Relaxed surfaces of HfAl (Cmcm)

Miller indices refer to the conventional cell with roughly a = 3.2 Å, b = 10.8 Å, c = 4.3 Å. A slab's termination, or an adsorbate's site, needn't be the most stable one. Unless it was free, the lattice is the bulk crystal's, which may come from another functional.

A (001) slab (8 Al and 8 Hf atoms), relaxed in r2SCAN:
16
Lattice="3.2497 0 0 -1.6249 5.4088 0 0 0 29.9531" pbc="T T F"
Al 1.625 0.599 7.384
Hf 1.625 3.587 7.677
Hf 0 1.739 9.575
Al 0 4.654 9.672
Al 1.625 0.757 11.766
Hf 1.625 3.631 11.78
Hf 0 1.759 13.899
Al 0 4.646 13.911
Al 1.625 0.762 16.042
Hf 1.625 3.649 16.054
Hf 0 1.778 18.173
Al 0 4.651 18.187
Al 1.625 0.755 20.281
Hf 1.625 3.67 20.378
Hf 0 1.822 22.276
Al 0 4.81 22.569

A (010) slab (6 Al and 6 Hf atoms), relaxed in r2SCAN:
12
Lattice="3.2497 0 0 0 4.2723 0 0 0 29.7072" pbc="T T F"
Al 0 1.068 7.461
Hf 1.625 3.204 8.497
Hf 0 1.068 10.384
Al 1.625 3.204 11.398
Al 1.625 1.068 12.907
Hf 0 3.204 13.911
Hf 1.625 1.068 15.796
Al 0 3.204 16.8
Al 0 1.068 18.31
Hf 1.625 3.204 19.324
Hf 0 1.068 21.21
Al 1.625 3.204 22.246

A (111) slab (12 Al and 12 Hf atoms), relaxed in r2SCAN:
24
Lattice="5.3678 0 0 0.9837 5.5613 0 0 0 28.4825" pbc="T T F"
Al 5.307 1.184 7.531
Hf 2.739 2.201 7.86
Hf 5.511 3.97 8.279
Al 2.794 5.018 8.273
Al 3.528 0.572 10.029
Hf 0.871 1.564 10.225
Hf 3.505 3.398 10.607
Al 0.806 4.358 11.003
Al 1.602 0.001 12.486
Hf 4.282 0.971 12.801
Hf 1.604 2.806 13.255
Al 4.289 3.784 13.377
Al 5.913 4.932 15.106
Hf 2.246 0.349 15.228
Hf 4.935 2.184 15.681
Al 2.248 3.154 15.997
Al 4.027 4.358 17.48
Hf 1.328 5.318 17.875
Hf 2.979 1.592 18.258
Al 5.689 2.583 18.453
Al 2.04 3.699 20.209
Hf 4.691 4.746 20.203
Hf 1.111 0.955 20.622
Al 3.911 1.971 20.951

A (021) slab (10 Al and 10 Hf atoms), relaxed in r2SCAN:
20
Lattice="3.2497 0 0 -1.6249 6.8926 0 0 0 31.0284" pbc="T T F"
Al 0 2.79 7.487
Hf 1.625 4.951 8.587
Hf 1.625 0.876 9.087
Al 0 3.002 10.107
Al 0 5.504 10.857
Hf 0 0.727 11.893
Hf 1.625 3.524 12.411
Al 0 5.636 13.471
Al 1.625 1.255 14.205
Hf 0 3.369 15.259
Hf 1.625 6.171 15.77
Al 1.625 1.393 16.823
Al 1.625 3.905 17.557
Hf 0 6.016 18.618
Hf 0 1.922 19.135
Al 1.625 4.037 20.172
Al 1.625 6.539 20.921
Hf 1.625 1.772 21.942
Hf 0 4.589 22.441
Al 1.625 6.75 23.542

A (041) slab (14 Al and 14 Hf atoms), relaxed in r2SCAN:
28
Lattice="3.2497 0 0 -1.6249 10.1127 0 0 0 29.1645" pbc="T T F"
Hf 0 2.068 7.619
Al 1.625 7.175 7.571
Al 1.625 4.43 7.677
Hf 0 9.513 8.05
Hf 0 5.741 9.706
Al 0 0.584 10.015
Al 1.625 8.085 10.077
Hf 1.625 2.919 10.222
Hf 0 9.358 12.092
Al 0 4.209 12.204
Al 0 1.592 12.395
Hf 1.625 6.545 12.493
Hf 1.625 2.869 14.357
Al 0 7.804 14.521
Al 0 5.202 14.643
Hf 0 0.024 14.808
Hf 1.625 6.461 16.672
Al 1.625 1.301 16.77
Al 0 8.797 16.96
Hf 0 3.648 17.073
Hf 1.625 10.087 18.943
Al 1.625 2.309 19.15
Al 1.625 4.921 19.087
Hf 0 7.264 19.459
Hf 0 3.493 21.114
Hf 1.625 0.825 21.546
Al 1.625 8.576 21.488
Al 1.625 5.83 21.594

A (061) slab (14 Al and 14 Hf atoms), relaxed in r2SCAN:
28
Lattice="3.2497 0 0 -1.6249 13.9115 0 0 0 26.0584" pbc="T T F"
Al 0 0.855 7.5
Hf 0 12.41 7.777
Al 0 7.427 8.461
Hf 1.625 9.807 8.603
Al 0 4.687 8.987
Hf 1.625 2.359 9.296
Hf 1.625 13.591 10.231
Al 0 11.273 10.378
Hf 1.625 6.319 10.747
Al 0 8.702 10.81
Hf 0 3.601 11.747
Al 1.625 1.252 11.957
Hf 1.625 10.268 12.637
Al 0 12.624 12.602
Hf 0 7.579 13.422
Al 1.625 5.224 13.456
Al 1.625 2.684 14.102
Hf 0 0.335 14.312
Al 1.625 9.146 15.249
Hf 0 11.529 15.311
Al 1.625 6.575 15.681
Hf 0 4.257 15.827
Hf 1.625 1.577 16.763
Al 1.625 13.16 17.071
Hf 0 8.041 17.456
Al 1.625 10.42 17.597
Hf 1.625 5.438 18.282
Al 0 3.081 18.559

A (011) slab (14 Al and 14 Hf atoms), relaxed in r2SCAN:
28
Lattice="3.2497 0 0 0 11.6307 0 0 0 28.2136" pbc="T T F"
Hf 0 1.404 7.699
Al 0 6.008 7.839
Al 1.625 10.663 8.288
Hf 1.625 3.751 8.887
Hf 1.625 7.79 9.45
Al 1.625 1.084 9.936
Al 0 5.52 10.416
Hf 0 10.399 10.708
Hf 0 2.824 11.501
Al 0 7.711 11.808
Al 1.625 0.442 12.424
Hf 1.625 5.346 12.759
Hf 1.625 9.409 13.434
Al 1.625 2.656 13.853
Al 0 7.082 14.36
Hf 0 0.33 14.779
Hf 0 4.392 15.454
Al 0 9.297 15.789
Al 1.625 2.028 16.406
Hf 1.625 6.915 16.713
Hf 1.625 10.97 17.506
Al 1.625 4.218 17.798
Al 0 8.655 18.278
Hf 0 1.948 18.764
Hf 0 5.988 19.326
Al 0 10.706 19.926
Al 1.625 3.731 20.375
Hf 1.625 8.335 20.514

A (130) slab (14 Al and 14 Hf atoms), relaxed in r2SCAN:
28
Lattice="4.2723 0 0 0 7.2813 0 0 0 30.5013" pbc="T T F"
Al 1.068 2.467 7.563
Hf 1.068 5.694 8.13
Hf 3.204 0.797 8.202
Al 3.204 3.764 8.389
Al 1.068 0.524 10.007
Hf 1.068 3.475 10.328
Hf 3.204 5.929 10.365
Al 3.204 1.628 10.993
Al 1.068 5.621 12.309
Hf 1.068 1.316 12.861
Hf 3.204 3.793 12.876
Al 3.204 6.754 13.323
Al 1.068 3.459 14.748
Hf 1.068 6.413 15.215
Hf 3.204 1.622 15.286
Al 3.204 4.577 15.753
Al 1.068 1.282 17.179
Hf 1.068 4.243 17.625
Hf 3.204 6.72 17.64
Al 3.204 2.415 18.192
Al 1.068 6.408 19.508
Hf 1.068 2.107 20.136
Hf 3.204 4.561 20.173
Al 3.204 0.23 20.494
Al 1.068 4.272 22.112
Hf 1.068 7.239 22.299
Hf 3.204 2.342 22.371
Al 3.204 5.569 22.938

A (112) slab (14 Al and 14 Hf atoms), relaxed in r2SCAN:
28
Lattice="5.6476 0 0 -1.8699 7.5498 0 0 0 26.7556" pbc="T T F"
Hf 0.851 7.274 7.743
Al 5.518 0.474 7.953
Al 0.222 4.617 8.169
Hf 2.993 5.249 8.731
Hf 1.718 2.153 9.408
Al 4.487 2.802 9.462
Al -0.677 7.013 10.023
Hf 3.984 0.151 10.492
Hf 0.798 4.761 11
Al 3.53 5.474 11.507
Al 0.226 2.087 11.773
Hf 3.019 2.754 12.139
Hf -0.192 7.366 12.798
Al 4.431 0.535 13.293
Al -0.654 4.597 13.463
Hf 2.1 5.316 13.957
Hf 0.758 2.378 14.617
Al 3.551 3.045 14.982
Al -1.622 7.208 15.248
Hf 2.98 0.371 15.755
Hf -0.207 4.982 16.264
Al 2.585 5.669 16.732
Al 4.938 2.33 17.293
Hf 2.059 2.979 17.347
Hf -1.085 7.432 18.024
Al 3.556 0.515 18.586
Al 3.907 4.658 18.803
Hf 1.057 5.408 19.012
